Relaxed structures from a DFT study of the reaction Si3H8(g) → Si3H7* + H* (dissociative adsorption) at two bonded surface atoms (bare Si and bare Si) on otherwise H-covered Si(110)

They can include metastable forms, forms that only their symmetry keeps from distorting, and reference structures, such as a clean host or a free molecule. Many lattices were held, and may come from another functional. Learned potentials proposed many of the starting structures, and made any amorphous part.

A slab (30 H and 63 Si atoms), relaxed in r2SCAN+rVV10 with the first 24 atoms held:
93
Lattice="11.5311 0 0 0 10.8716 0 0 0 27.5" pbc="T T F"
H 0 0.499 6
H 3.844 0.499 6
H 7.687 0.499 6
H 1.922 3.578 6
H 5.766 3.578 6
H 9.609 3.578 6
H 0 5.934 6
H 3.844 5.934 6
H 7.687 5.934 6
H 1.922 9.014 6
H 5.766 9.014 6
H 9.609 9.014 6
Si 0 1.359 7.217
Si 3.844 1.359 7.217
Si 7.687 1.359 7.217
Si 1.922 2.718 7.217
Si 5.766 2.718 7.217
Si 9.609 2.718 7.217
Si 0 6.795 7.217
Si 3.844 6.795 7.217
Si 7.687 6.795 7.217
Si 1.922 8.154 7.217
Si 5.766 8.154 7.217
Si 9.609 8.154 7.217
Si 3.843 0.005 9.135
Si 1.923 4.073 9.128
Si 5.765 4.082 9.129
Si 9.613 4.081 9.124
Si 0.007 5.436 9.129
Si 3.84 5.435 9.128
Si 7.688 5.435 9.129
Si 1.924 9.515 9.129
Si 5.76 9.515 9.126
Si 9.609 9.513 9.127
Si 0.001 10.869 9.128
Si 7.685 10.867 9.12
Si 0.006 1.355 11.047
Si 7.687 1.36 11.03
Si 1.927 2.716 11.045
Si 5.756 2.711 11.044
Si 9.613 2.711 11.031
Si 0.01 6.797 11.046
Si 3.838 6.8 11.042
Si 7.68 6.798 11.045
Si 9.614 8.142 11.037
Si 5.757 8.157 11.045
Si 3.84 1.345 11.072
Si 1.926 8.172 11.058
Si 9.61 4.079 12.937
Si 7.697 10.827 12.912
Si 0.006 0.001 12.971
Si 3.862 0.059 13.049
Si 1.914 4.059 12.971
Si 5.752 4.106 12.958
Si 0.005 5.432 12.96
Si 3.818 5.441 12.961
Si 7.693 5.436 12.963
Si 1.949 9.536 12.983
Si 5.745 9.518 12.961
Si 9.631 9.497 12.952
Si 5.607 2.427 14.596
Si 7.683 1.341 14.797
Si 9.591 2.715 14.838
Si 0.002 1.388 14.869
Si 1.98 2.663 14.853
Si 0.004 6.799 14.869
Si 3.844 6.812 14.869
Si 7.69 6.808 14.866
Si 5.77 8.15 14.869
Si 9.616 8.142 14.869
Si 1.92 8.152 14.882
Si 3.767 1.135 15.175
H 7.64 0.469 16.014
H 5.94 3.538 15.971
H 1.901 3.566 16.047
H 9.538 3.603 16.039
H 11.501 0.514 16.083
H 0.001 5.93 16.085
H 3.858 5.927 16.078
H 7.689 5.932 16.08
H 1.909 8.999 16.112
H 5.782 9.01 16.091
H 9.608 9.022 16.078
H 4.016 3.607 17.402
Si 5.478 3.393 17.451
H 5.584 0.237 17.731
H 9.214 2.086 17.917
H 6.156 4.58 18.038
Si 6.138 1.393 18.47
H 8.846 10.658 18.564
Si 8.449 1.193 18.818
H 5.445 1.49 19.787
H 8.773 1.544 20.224

A slab (30 H and 63 Si atoms), relaxed in r2SCAN+rVV10 with the first 24 atoms held:
93
Lattice="11.5311 0 0 0 10.8716 0 0 0 27.5" pbc="T T F"
H 0 0.499 6
H 3.844 0.499 6
H 7.687 0.499 6
H 1.922 3.578 6
H 5.766 3.578 6
H 9.609 3.578 6
H 0 5.934 6
H 3.844 5.934 6
H 7.687 5.934 6
H 1.922 9.014 6
H 5.766 9.014 6
H 9.609 9.014 6
Si 0 1.359 7.217
Si 3.844 1.359 7.217
Si 7.687 1.359 7.217
Si 1.922 2.718 7.217
Si 5.766 2.718 7.217
Si 9.609 2.718 7.217
Si 0 6.795 7.217
Si 3.844 6.795 7.217
Si 7.687 6.795 7.217
Si 1.922 8.154 7.217
Si 5.766 8.154 7.217
Si 9.609 8.154 7.217
Si 0 -0.001 9.127
Si 3.843 0.004 9.139
Si 7.688 0 9.127
Si 1.923 4.076 9.127
Si 5.763 4.076 9.129
Si 9.61 4.078 9.127
Si 0.001 5.434 9.128
Si 3.842 5.433 9.126
Si 7.687 5.432 9.127
Si 1.923 9.515 9.128
Si 5.764 9.519 9.119
Si 9.609 9.515 9.126
Si 0.001 1.36 11.042
Si 7.688 1.362 11.043
Si 1.923 2.719 11.046
Si 9.61 2.717 11.043
Si 3.844 6.795 11.042
Si 7.687 6.795 11.043
Si 11.529 6.796 11.044
Si 1.922 8.152 11.042
Si 5.765 8.151 11.023
Si 9.608 8.153 11.042
Si 3.843 1.357 11.073
Si 5.764 2.718 11.05
Si 5.769 9.509 12.932
Si 11.53 0.001 12.959
Si 1.919 4.087 12.955
Si 5.766 4.079 12.967
Si 9.608 4.077 12.96
Si 3.845 5.441 12.964
Si 7.689 5.437 12.965
Si 11.527 5.439 12.962
Si 1.915 9.506 12.963
Si 9.61 9.512 12.959
Si 3.841 10.855 12.999
Si 7.688 10.87 12.957
Si 5.776 8.145 14.827
Si 3.848 1.345 14.924
Si 0.003 1.373 14.862
Si 7.684 1.366 14.867
Si 1.933 2.711 14.851
Si 5.759 2.704 14.87
Si 9.608 2.707 14.867
Si 3.848 6.813 14.874
Si 7.695 6.808 14.873
Si 11.528 6.8 14.874
Si 1.916 8.141 14.871
Si 9.615 8.151 14.872
H 5.795 9.081 15.989
H 7.681 0.489 16.079
H 11.516 0.494 16.069
H 1.93 3.576 16.071
H 5.763 3.567 16.091
H 9.604 3.579 16.081
H 3.864 5.941 16.087
H 7.68 5.943 16.093
H 11.527 5.929 16.088
H 1.902 9.026 16.077
H 9.622 9.031 16.08
Si 3.58 0.592 17.145
H 2.109 0.526 17.371
H 4.096 8.322 17.72
H 7.605 9.174 17.768
H 4.059 1.782 17.911
Si 4.464 9.634 18.313
Si 6.745 9.764 18.823
H 7.125 0.316 19.009
H 3.742 9.741 19.615
H 6.998 9.039 20.095

A slab (30 H and 63 Si atoms), relaxed in r2SCAN+rVV10 with the first 24 atoms held:
93
Lattice="11.5311 0 0 0 10.8716 0 0 0 27.5" pbc="T T F"
H 0 0.499 6
H 3.844 0.499 6
H 7.687 0.499 6
H 1.922 3.578 6
H 5.766 3.578 6
H 9.609 3.578 6
H 0 5.934 6
H 3.844 5.934 6
H 7.687 5.934 6
H 1.922 9.014 6
H 5.766 9.014 6
H 9.609 9.014 6
Si 0 1.359 7.217
Si 3.844 1.359 7.217
Si 7.687 1.359 7.217
Si 1.922 2.718 7.217
Si 5.766 2.718 7.217
Si 9.609 2.718 7.217
Si 0 6.795 7.217
Si 3.844 6.795 7.217
Si 7.687 6.795 7.217
Si 1.922 8.154 7.217
Si 5.766 8.154 7.217
Si 9.609 8.154 7.217
Si 0 -0.001 9.128
Si 3.842 0.003 9.131
Si 1.922 4.074 9.129
Si 5.766 4.082 9.126
Si 9.612 4.078 9.127
Si 0.004 5.436 9.13
Si 3.84 5.434 9.124
Si 7.689 5.435 9.128
Si 1.922 9.516 9.127
Si 5.762 9.516 9.126
Si 9.609 9.514 9.128
Si 7.686 10.869 9.125
Si 0.005 1.355 11.047
Si 7.687 1.358 11.042
Si 1.927 2.715 11.046
Si 5.757 2.706 11.037
Si 9.613 2.711 11.04
Si 0.006 6.797 11.048
Si 3.839 6.805 11.031
Si 7.683 6.799 11.042
Si 9.611 8.15 11.043
Si 5.762 8.159 11.046
Si 3.839 1.342 11.065
Si 1.923 8.168 11.051
Si 5.753 4.108 12.946
Si 9.613 4.078 12.95
Si 3.819 5.442 12.941
Si 7.688 10.848 12.946
Si 0.009 0.002 12.971
Si 3.858 0.049 13.034
Si 1.92 4.055 12.975
Si 0.009 5.43 12.961
Si 7.695 5.435 12.959
Si 1.945 9.531 12.973
Si 5.747 9.516 12.967
Si 9.623 9.509 12.961
Si 5.599 2.453 14.602
Si 7.676 1.371 14.844
Si 3.837 6.808 14.848
Si 0.018 1.386 14.87
Si 2.002 2.655 14.857
Si 9.609 2.713 14.855
Si 0.005 6.798 14.868
Si 7.69 6.804 14.862
Si 5.765 8.142 14.874
Si 9.616 8.141 14.87
Si 1.918 8.152 14.875
Si 3.784 1.123 15.151
H 5.596 3.681 15.952
H 3.823 5.897 16.037
H 7.624 0.512 16.066
H 11.519 0.508 16.081
H 1.955 3.55 16.061
H 9.595 3.589 16.067
H 0.004 5.931 16.087
H 7.701 5.917 16.07
H 1.92 8.999 16.106
H 5.77 9 16.098
H 9.607 9.011 16.087
H 7.478 3.482 17.424
Si 5.994 3.541 17.454
H 5.707 6.728 17.83
H 5.608 0.372 17.964
H 3.591 1.703 18.438
Si 5.069 1.65 18.473
Si 5.259 5.497 18.519
H 3.783 5.474 18.644
H 5.511 1.832 19.887
H 5.862 5.441 19.877

A slab (30 H and 63 Si atoms), relaxed in r2SCAN+rVV10 with the first 24 atoms held:
93
Lattice="11.5311 0 0 0 10.8716 0 0 0 27.5" pbc="T T F"
H 0 0.499 6
H 3.844 0.499 6
H 7.687 0.499 6
H 1.922 3.578 6
H 5.766 3.578 6
H 9.609 3.578 6
H 0 5.934 6
H 3.844 5.934 6
H 7.687 5.934 6
H 1.922 9.014 6
H 5.766 9.014 6
H 9.609 9.014 6
Si 0 1.359 7.217
Si 3.844 1.359 7.217
Si 7.687 1.359 7.217
Si 1.922 2.718 7.217
Si 5.766 2.718 7.217
Si 9.609 2.718 7.217
Si 0 6.795 7.217
Si 3.844 6.795 7.217
Si 7.687 6.795 7.217
Si 1.922 8.154 7.217
Si 5.766 8.154 7.217
Si 9.609 8.154 7.217
Si 3.843 0.003 9.135
Si 1.923 4.075 9.125
Si 5.765 4.083 9.127
Si 9.613 4.08 9.127
Si 0.005 5.437 9.13
Si 3.84 5.436 9.126
Si 7.689 5.435 9.128
Si 1.923 9.515 9.128
Si 5.761 9.515 9.127
Si 9.609 9.512 9.128
Si 0 10.87 9.128
Si 7.686 10.868 9.121
Si 0.007 1.357 11.045
Si 7.687 1.361 11.031
Si 1.929 2.716 11.038
Si 5.756 2.708 11.041
Si 9.614 2.712 11.038
Si 0.008 6.796 11.05
Si 3.839 6.802 11.038
Si 7.681 6.796 11.045
Si 9.612 8.146 11.041
Si 5.76 8.157 11.046
Si 3.841 1.343 11.071
Si 1.924 8.17 11.056
Si 7.691 10.842 12.921
Si 0.01 0.004 12.97
Si 3.864 0.055 13.046
Si 1.918 4.055 12.963
Si 5.747 4.103 12.962
Si 9.609 4.075 12.952
Si 0.006 5.427 12.962
Si 3.818 5.442 12.952
Si 7.693 5.431 12.963
Si 1.949 9.534 12.979
Si 5.75 9.517 12.963
Si 9.628 9.51 12.954
Si 5.581 2.422 14.593
Si 7.665 1.355 14.818
Si 1.991 2.652 14.839
Si 0.005 1.387 14.87
Si 9.589 2.708 14.856
Si 0.007 6.8 14.866
Si 3.847 6.811 14.86
Si 7.698 6.811 14.858
Si 5.774 8.147 14.869
Si 9.621 8.148 14.863
Si 1.923 8.151 14.879
Si 3.77 1.115 15.183
H 7.621 0.459 16.011
H 1.925 3.576 16.017
H 11.519 0.51 16.082
H 5.618 3.617 16.053
H 9.549 3.578 16.072
H 0.001 5.934 16.087
H 3.859 5.924 16.066
H 7.718 5.936 16.07
H 1.913 8.998 16.11
H 5.781 9.002 16.094
H 9.613 9.018 16.079
Si 5.638 3.721 17.599
H 6.296 5.033 17.837
H 8.306 2.018 18.146
H 2.659 4.85 18.084
H 6.269 0.677 18.261
H 2.807 2.416 18.284
Si 3.489 3.707 18.525
Si 6.883 1.99 18.56
H 6.801 2.248 20.022
H 3.765 3.841 19.982

A slab (30 H and 63 Si atoms), relaxed in r2SCAN+rVV10 with the first 24 atoms held:
93
Lattice="11.5311 0 0 0 10.8716 0 0 0 27.5" pbc="T T F"
H 0 0.499 6
H 3.844 0.499 6
H 7.687 0.499 6
H 1.922 3.578 6
H 5.766 3.578 6
H 9.609 3.578 6
H 0 5.934 6
H 3.844 5.934 6
H 7.687 5.934 6
H 1.922 9.014 6
H 5.766 9.014 6
H 9.609 9.014 6
Si 0 1.359 7.217
Si 3.844 1.359 7.217
Si 7.687 1.359 7.217
Si 1.922 2.718 7.217
Si 5.766 2.718 7.217
Si 9.609 2.718 7.217
Si 0 6.795 7.217
Si 3.844 6.795 7.217
Si 7.687 6.795 7.217
Si 1.922 8.154 7.217
Si 5.766 8.154 7.217
Si 9.609 8.154 7.217
Si 3.843 0.003 9.131
Si 1.922 4.073 9.129
Si 5.766 4.082 9.126
Si 9.612 4.078 9.127
Si 0.004 5.435 9.13
Si 3.841 5.434 9.124
Si 7.69 5.435 9.128
Si 1.923 9.516 9.127
Si 5.763 9.516 9.127
Si 9.609 9.513 9.128
Si 0 10.87 9.127
Si 7.687 10.869 9.125
Si 0.005 1.354 11.046
Si 7.687 1.357 11.042
Si 1.927 2.714 11.046
Si 5.756 2.705 11.037
Si 9.613 2.711 11.039
Si 0.007 6.796 11.048
Si 3.84 6.804 11.032
Si 7.683 6.798 11.043
Si 9.612 8.149 11.043
Si 5.763 8.158 11.047
Si 3.839 1.341 11.066
Si 1.924 8.167 11.051
Si 5.753 4.105 12.947
Si 9.614 4.077 12.949
Si 3.82 5.441 12.941
Si 7.688 10.846 12.946
Si 0.009 0 12.969
Si 3.858 0.048 13.035
Si 1.92 4.055 12.974
Si 0.01 5.429 12.961
Si 7.696 5.433 12.959
Si 1.945 9.53 12.972
Si 5.747 9.515 12.968
Si 9.624 9.507 12.961
Si 5.599 2.448 14.601
Si 7.679 1.37 14.843
Si 3.837 6.807 14.847
Si 0.019 1.383 14.867
Si 2.003 2.653 14.856
Si 9.612 2.712 14.854
Si 0.006 6.798 14.869
Si 7.691 6.803 14.862
Si 5.766 8.14 14.875
Si 9.616 8.14 14.871
Si 1.919 8.152 14.874
Si 3.783 1.119 15.154
H 5.59 3.675 15.945
H 3.822 5.896 16.036
H 7.629 0.51 16.065
H 11.521 0.505 16.079
H 1.953 3.549 16.06
H 9.6 3.586 16.067
H 0.006 5.931 16.087
H 7.702 5.917 16.071
H 1.92 8.999 16.105
H 5.771 8.998 16.099
H 9.607 9.01 16.087
Si 6.004 3.53 17.442
H 7.488 3.502 17.399
H 5.689 6.71 17.842
H 5.651 0.352 17.938
Si 5.123 1.625 18.473
H 3.645 1.672 18.483
Si 5.237 5.47 18.514
H 3.76 5.437 18.618
H 5.608 1.802 19.873
H 5.823 5.405 19.879
